Relaxed point defects in TlAgS (Pnma)

Each is one defect in a periodic cell, named by the atoms that it adds and removes. Nearby atoms may have rearranged, and its site needn't be the most stable one. Unless it was free, the lattice is the bulk crystal's, which may come from another functional.

Ag in place of one S atom (Ag17S15Tl16, charge -4, atomic moments summing to 0.5 μB), loosely relaxed in r2SCAN:
48
Lattice="0 8.807 7.1745 0 8.807 -7.1745 -9.2292 0 7.1745" pbc="T T T"
Tl -0.2 9.954 -5.723
Ag -2.002 7.778 -4.088
S -1.582 5.521 -3.02
S -1.768 9.903 -2.802
Tl -4.563 7.677 -1.989
Tl -0.042 3.307 -1.692
Ag -2.473 5.489 -0.686
S -6.316 9.95 -0.694
Ag -2.445 9.822 -0.377
Ag -2.499 14.263 -0.441
Ag -6.788 7.822 0.435
S -2.456 3.325 0.654
S -2.885 7.594 0.671
S -2.872 12.055 0.675
Tl -0.03 14.191 1.516
Tl -0.104 5.584 1.571
Tl -4.624 14.307 2.013
Tl -4.423 5.455 2.129
Tl -4.526 9.964 2.196
S -7.663 7.654 2.741
S -7.548 12.142 2.691
Ag -2.117 3.257 3.134
Ag -2.42 7.64 3.222
Ag -2.554 12.153 3.257
Ag -7.108 9.874 3.906
Ag -7.074 5.605 4.047
Ag -7.107 14.135 4.107
S -1.766 9.871 4.234
S -1.701 5.468 4.335
Tl -4.94 7.876 5.071
Tl -4.58 3.278 5.158
Tl -4.842 11.989 5.212
Tl -0.059 7.722 5.584
Tl -8.858 11.854 5.558
Tl -8.909 7.876 5.676
S -6.4 5.533 6.458
Ag -6.355 9.947 6.519
S -6.528 14.442 6.497
Ag -2.857 9.878 6.569
Ag -6.81 3.349 7.487
Ag -6.433 12.306 7.833
Ag -6.589 7.653 7.87
S -2.722 7.669 7.876
Tl -8.932 9.903 8.693
Tl -4.843 10.023 9.059
S -7.474 7.645 10.249
S -7.425 12.123 10.177
Ag -7.012 9.873 11.252

Tl in place of one S atom (Ag16S15Tl17, charge +1), relaxed in r2SCAN:
48
Lattice="0 8.807 7.1745 0 8.807 -7.1745 -9.2292 0 7.1745" pbc="T T T"
Tl -0.194 9.958 -5.685
Ag -2.146 7.775 -4.175
S -1.791 5.574 -3.021
S -1.886 9.969 -3.003
Tl -4.589 7.708 -1.973
Tl -0.005 3.301 -1.65
Tl -0.001 7.671 -1.694
Tl -0.046 12.095 -1.589
Ag -2.474 5.508 -0.609
Ag -2.415 9.823 -0.556
S -6.538 9.949 -0.639
Ag -2.512 14.328 -0.359
S -2.604 3.32 0.621
Ag -6.711 7.825 0.608
S -2.674 12.054 0.6
S -2.697 7.668 0.673
Tl -0.099 5.521 1.628
Tl -0.001 14.311 1.635
Tl -0.085 9.919 1.707
Tl -4.512 5.588 1.997
Tl -4.432 9.952 1.974
Tl -4.659 14.335 1.999
S -7.297 7.501 2.99
S -7.456 12.079 3.031
Ag -2.119 3.422 3.084
Ag -2.154 7.678 3.142
Ag -2.273 12.154 3.099
Ag -7.116 9.787 3.573
Ag -7.039 5.291 4.131
Ag -7.1 14.276 4.118
S -1.826 9.913 4.215
S -1.82 5.515 4.378
Tl -4.629 7.436 5.228
Tl -4.631 12.252 5.167
Tl -4.607 3.194 5.276
S -6.421 5.394 6.53
Tl -6.474 9.93 6.501
S -6.391 14.506 6.481
Ag -2.604 9.917 6.588
Ag -7.051 7.51 7.66
Ag -6.812 3.285 7.793
S -2.934 7.763 7.796
Ag -6.557 12.423 7.753
Tl -4.452 10.091 9.28
S -7.33 12.002 10.019
S -7.348 7.659 10.108
Ag -7.062 9.83 11.277
Tl -9.185 7.74 12.768

Tl in place of one S atom (Ag16S15Tl17, charge +3), loosely relaxed in r2SCAN:
48
Lattice="0 8.807 7.1745 0 8.807 -7.1745 -9.2292 0 7.1745" pbc="T T T"
Tl -0.113 9.961 -5.664
Ag -2.15 7.746 -4.08
S -1.799 5.513 -3.017
S -1.856 9.973 -3.017
Tl -4.561 7.799 -1.946
Tl -0.072 7.628 -1.661
Tl -0.083 12.186 -1.688
Ag -2.455 5.481 -0.606
S -6.455 9.947 -0.581
Ag -2.398 9.891 -0.572
Ag -2.534 14.307 -0.406
Ag -6.721 7.727 0.53
S -2.815 3.303 0.567
S -2.625 7.684 0.607
S -2.713 12.075 0.628
Tl -0.117 14.472 1.593
Tl -0.184 5.424 1.65
Tl -0.165 9.882 1.706
Tl -4.468 9.935 1.926
Tl -4.496 5.639 1.982
Tl -4.461 14.27 2.079
Ag -2.24 3.371 3.007
S -7.359 7.582 2.954
S -7.409 12.122 2.967
Ag -2.044 12.079 3.044
Ag -2.096 7.684 3.084
Ag -7.069 9.847 3.62
Ag -7.102 5.338 3.993
Ag -7.074 14.325 4.03
S -1.812 9.896 4.232
S -1.923 5.491 4.319
Tl -4.589 3.202 5.222
Tl -4.472 7.525 5.198
Tl -4.496 12.266 5.159
Tl -9.199 3.25 5.583
S -6.351 5.5 6.37
S -6.277 14.379 6.392
Ag -2.53 9.888 6.642
Tl -6.79 9.937 6.659
Ag -6.737 3.401 7.715
S -2.849 7.728 7.831
Ag -6.84 12.704 7.942
Ag -6.899 7.136 7.969
Tl -4.432 9.942 9.317
S -7.489 11.95 10.067
S -7.468 7.753 10.165
Ag -6.984 9.873 11.35
Tl -9.217 7.686 12.784

Tl in place of one S atom (Ag16S15Tl17, charge -1), loosely relaxed in r2SCAN:
48
Lattice="0 8.807 7.1745 0 8.807 -7.1745 -9.2292 0 7.1745" pbc="T T T"
Tl -0.08 9.893 -5.653
Ag -2.114 7.764 -4.154
S -1.617 5.593 -2.978
S -1.748 9.92 -2.919
Tl -4.573 7.676 -2.013
Tl -0.046 3.285 -1.613
S -6.352 9.934 -0.678
Ag -2.456 5.531 -0.612
Ag -2.433 9.864 -0.506
Ag -2.561 14.333 -0.383
Ag -6.662 7.737 0.407
S -2.536 3.345 0.676
S -2.824 7.682 0.671
S -2.754 12.073 0.659
Tl -0.052 5.51 1.548
Tl -0.029 9.878 1.688
Tl -4.672 14.31 1.996
Tl -4.407 5.547 2.064
Tl -4.556 10.006 2.061
S -7.513 12.035 2.721
S -7.376 7.575 2.773
Ag -2.045 3.346 3.133
Ag -2.191 7.664 3.135
Ag -2.226 12.187 3.139
Ag -7.072 9.806 3.945
Ag -7.097 5.434 4.053
Ag -7.192 14.095 4.054
S -1.812 9.904 4.237
S -1.785 5.505 4.384
Tl -4.759 7.6 5.085
Tl -4.57 3.249 5.213
Tl -4.582 12.233 5.167
Tl -9.026 11.929 5.506
Tl -0.024 7.704 5.62
Tl -9.016 7.77 5.573
S -6.446 14.352 6.406
S -6.388 5.551 6.459
Ag -2.636 9.925 6.63
Tl -6.297 10.02 6.596
Ag -6.788 3.364 7.521
Ag -6.819 7.643 7.843
S -2.953 7.759 7.844
Ag -6.496 12.461 7.961
Tl -9.221 14.295 8.718
Tl -4.665 10.052 9.312
S -7.452 12.008 10.15
S -7.497 7.595 10.25
Ag -7.064 9.795 11.283

Tl in place of one S atom (Ag16S15Tl17, charge -3), loosely relaxed in r2SCAN:
48
Lattice="0 8.807 7.1745 0 8.807 -7.1745 -9.2292 0 7.1745" pbc="T T T"
Tl -0.189 9.937 -5.732
Ag -2.063 7.771 -4.123
S -1.659 5.56 -2.938
S -1.765 9.894 -2.851
Tl -4.606 7.623 -1.995
Tl -0.053 3.287 -1.616
Ag -2.511 5.468 -0.583
S -6.251 9.966 -0.637
Ag -2.484 9.805 -0.455
Ag -2.401 14.215 -0.539
Ag -6.741 7.798 0.417
S -2.456 3.27 0.654
S -2.936 7.615 0.669
S -2.791 12.041 0.654
Tl -0.031 5.558 1.591
Tl -4.511 14.367 1.963
Tl -4.402 5.425 2.133
Tl -4.545 10.002 2.09
S -7.549 7.694 2.779
S -7.539 12.133 2.751
Ag -2.091 3.277 3.139
Ag -2.224 7.735 3.11
Ag -2.202 12.162 3.126
Ag -7.112 9.897 3.924
Ag -7.163 5.588 4.067
S -1.662 5.527 4.225
S -1.765 9.912 4.243
Ag -7.073 14.116 4.156
Tl -4.824 7.672 4.927
Tl -4.641 12.165 5.123
Tl -4.634 3.356 5.206
Tl -8.981 7.828 5.646
Tl -0.042 7.766 5.602
Tl -8.984 11.927 5.604
S -6.475 5.546 6.493
Ag -3.155 9.832 6.486
Tl -6.262 9.929 6.515
S -6.561 14.375 6.574
Ag -6.782 3.355 7.55
S -2.589 7.619 7.798
Ag -6.599 7.618 7.927
Ag -6.554 12.267 7.915
Tl -9.227 14.304 8.695
Tl -9.043 9.854 8.78
Tl -4.703 10.058 9.21
S -7.364 7.638 10.304
S -7.491 12.103 10.258
Ag -7.02 9.881 11.312

Tl in place of one S atom (Ag16S15Tl17, charge +2, atomic moments summing to 0.5 μB), relaxed in r2SCAN:
48
Lattice="0 8.807 7.1745 0 8.807 -7.1745 -9.2292 0 7.1745" pbc="T T T"
Tl -0.163 9.959 -5.685
Ag -2.139 7.766 -4.114
S -1.811 5.539 -3.022
S -1.861 9.976 -3.001
Tl -4.559 7.758 -1.958
Tl -0.025 7.66 -1.668
Tl 0 3.272 -1.635
Tl -0.066 12.137 -1.635
Ag -2.455 5.497 -0.605
S -6.509 9.946 -0.609
Ag -2.401 9.855 -0.557
Ag -2.514 14.325 -0.374
S -2.699 3.31 0.598
S -2.655 7.675 0.642
Ag -6.719 7.774 0.57
S -2.688 12.065 0.608
Tl -0.127 5.479 1.641
Tl -0.073 14.403 1.63
Tl -0.12 9.892 1.702
Tl -4.45 9.95 1.943
Tl -4.5 5.598 1.983
Tl -4.596 14.316 2.022
S -7.324 7.525 2.97
S -7.444 12.079 2.992
Ag -2.17 3.399 3.05
Ag -2.12 7.689 3.112
Ag -2.152 12.115 3.065
Ag -7.101 9.799 3.591
Ag -7.053 5.303 4.066
Ag -7.078 14.265 4.075
S -1.847 9.907 4.233
S -1.887 5.509 4.35
Tl -4.529 7.459 5.21
Tl -4.541 12.258 5.16
Tl -4.601 3.197 5.259
S -6.315 14.447 6.424
S -6.397 5.455 6.46
Tl -6.545 9.974 6.541
Ag -2.596 9.892 6.616
Ag -6.788 3.341 7.747
Ag -7.004 7.41 7.77
S -2.897 7.744 7.833
Ag -6.775 12.595 7.859
Tl -4.437 10.021 9.321
S -7.393 7.678 10.146
S -7.399 11.953 10.062
Ag -7.04 9.82 11.32
Tl -9.202 7.713 12.767

Tl in place of one S atom (Ag16S15Tl17, charge -2, atomic moments summing to 0.5 μB), loosely relaxed in r2SCAN:
48
Lattice="0 8.807 7.1745 0 8.807 -7.1745 -9.2292 0 7.1745" pbc="T T T"
Tl -0.151 9.917 -5.692
Ag -2.073 7.75 -4.137
S -1.626 5.566 -2.95
S -1.759 9.898 -2.891
Tl -4.595 7.64 -2.01
Tl -0.039 3.291 -1.603
S -6.299 9.941 -0.651
Ag -2.476 5.511 -0.595
Ag -2.451 9.833 -0.485
Ag -2.466 14.263 -0.485
Ag -6.708 7.755 0.413
S -2.528 3.322 0.672
S -2.888 7.656 0.67
S -2.758 12.053 0.654
Tl -0.042 5.55 1.574
Tl -4.588 14.325 1.965
Tl -4.419 5.501 2.105
Tl -4.572 10.008 2.059
S -7.539 12.093 2.728
S -7.47 7.635 2.777
Ag -2.059 3.309 3.138
Ag -2.231 7.716 3.126
Ag -2.221 12.175 3.137
Ag -7.124 9.864 3.922
Ag -7.129 5.525 4.073
Ag -7.139 14.113 4.098
S -1.789 9.916 4.248
S -1.706 5.526 4.281
Tl -4.82 7.688 4.999
Tl -4.633 12.196 5.147
Tl -4.589 3.283 5.194
Tl -0.042 7.729 5.614
Tl -8.997 7.807 5.623
Tl -9.017 11.935 5.568
S -6.391 5.532 6.471
Tl -6.303 9.972 6.542
S -6.509 14.36 6.487
Ag -2.851 9.898 6.589
Ag -6.772 3.355 7.538
S -2.758 7.671 7.82
Ag -6.683 7.616 7.876
Ag -6.509 12.354 7.943
Tl -9.223 14.282 8.712
Tl -9.16 9.878 8.838
Tl -4.695 10.011 9.247
S -7.449 12.061 10.221
S -7.421 7.623 10.266
Ag -7.04 9.837 11.309

Tl in place of one Ag atom (Ag15S16Tl17, charge +2), loosely relaxed in r2SCAN:
48
Lattice="0 8.807 7.1745 0 8.807 -7.1745 -9.2292 0 7.1745" pbc="T T T"
Tl -0.195 9.941 -5.78
Ag -2.116 7.755 -4.062
S -1.586 9.933 -2.967
S -1.874 5.509 -2.944
Tl -4.645 7.688 -1.984
Tl -0.15 7.519 -1.485
Tl -0.158 12.259 -1.465
S -6.456 9.921 -0.653
Ag -2.404 9.873 -0.589
Ag -2.488 5.45 -0.489
Ag -2.49 14.3 -0.507
Ag -6.751 7.753 0.538
S -2.779 7.699 0.607
S -2.75 12.076 0.607
S -2.789 3.254 0.661
Tl -0.067 5.594 1.629
Tl -0.018 9.934 1.624
Tl -0.068 14.291 1.65
Tl -4.469 9.942 1.873
Tl -4.609 5.512 1.971
Tl -4.601 14.359 1.99
S -7.438 12.121 2.891
S -7.393 7.631 2.953
Ag -2.12 7.748 3.027
Ag -2.112 12.126 3.041
Ag -2.126 3.321 3.102
Ag -7.079 5.399 4.137
Tl -7.163 9.902 4.101
Ag -7.091 14.267 4.128
S -1.857 5.538 4.219
S -1.844 9.927 4.213
Tl -4.63 3.232 5.185
Tl -4.463 7.53 5.227
Tl -4.477 12.235 5.236
Tl -9.225 3.245 5.527
S -6.388 5.519 6.533
S -6.436 14.359 6.54
S -6.472 9.926 6.552
Ag -2.57 9.863 6.597
Ag -6.722 3.323 7.659
Ag -6.799 7.711 7.677
Ag -6.797 12.17 7.663
S -2.767 7.691 7.844
Tl -4.536 9.923 9.218
S -7.39 7.653 10.097
S -7.38 12.069 10.088
Ag -7.094 9.85 11.261
Tl -9.223 7.696 12.717

Tl in place of one Ag atom (Ag15S16Tl17, charge +1, atomic moments summing to 0.7 μB), relaxed in r2SCAN:
48
Lattice="0 8.807 7.1745 0 8.807 -7.1745 -9.2292 0 7.1745" pbc="T T T"
Tl -0.145 9.917 -5.662
Ag -2.134 7.715 -4.061
S -1.741 9.936 -2.999
S -1.873 5.495 -2.933
Tl -4.636 7.688 -1.985
Tl 0.001 3.252 -1.64
Tl -0.042 7.624 -1.593
Tl -0.074 12.149 -1.579
S -6.458 9.91 -0.649
Ag -2.351 9.88 -0.592
Ag -2.437 5.451 -0.479
Ag -2.471 14.29 -0.511
S -2.736 7.702 0.611
Ag -6.819 7.752 0.56
S -2.76 12.078 0.599
S -2.849 3.269 0.669
Tl -0.051 5.581 1.589
Tl -0.033 14.252 1.618
Tl -4.431 9.87 1.717
Tl -4.625 5.561 1.977
Tl -4.631 14.311 1.986
S -7.656 12.191 2.85
S -7.606 7.616 2.931
Ag -2.142 12.118 3.036
Ag -2.151 3.356 3.095
Ag -2.127 7.784 3.056
Tl -6.59 9.94 4.007
Ag -7.088 5.464 4.128
Ag -7.095 14.254 4.13
S -1.894 5.557 4.217
S -1.843 9.945 4.255
Tl -4.632 3.243 5.178
Tl -4.468 7.538 5.295
Tl -4.459 12.258 5.277
Tl -0.014 7.679 5.546
S -6.39 5.497 6.533
S -6.431 14.366 6.537
S -6.542 9.917 6.705
Ag -2.534 9.86 6.655
Ag -6.793 3.302 7.677
Ag -6.807 7.659 7.692
Ag -6.763 12.196 7.688
S -2.805 7.667 7.855
Tl -9.204 9.937 8.798
Tl -4.625 9.915 9.179
S -7.408 7.663 10.129
S -7.358 12.083 10.132
Ag -7.101 9.855 11.26
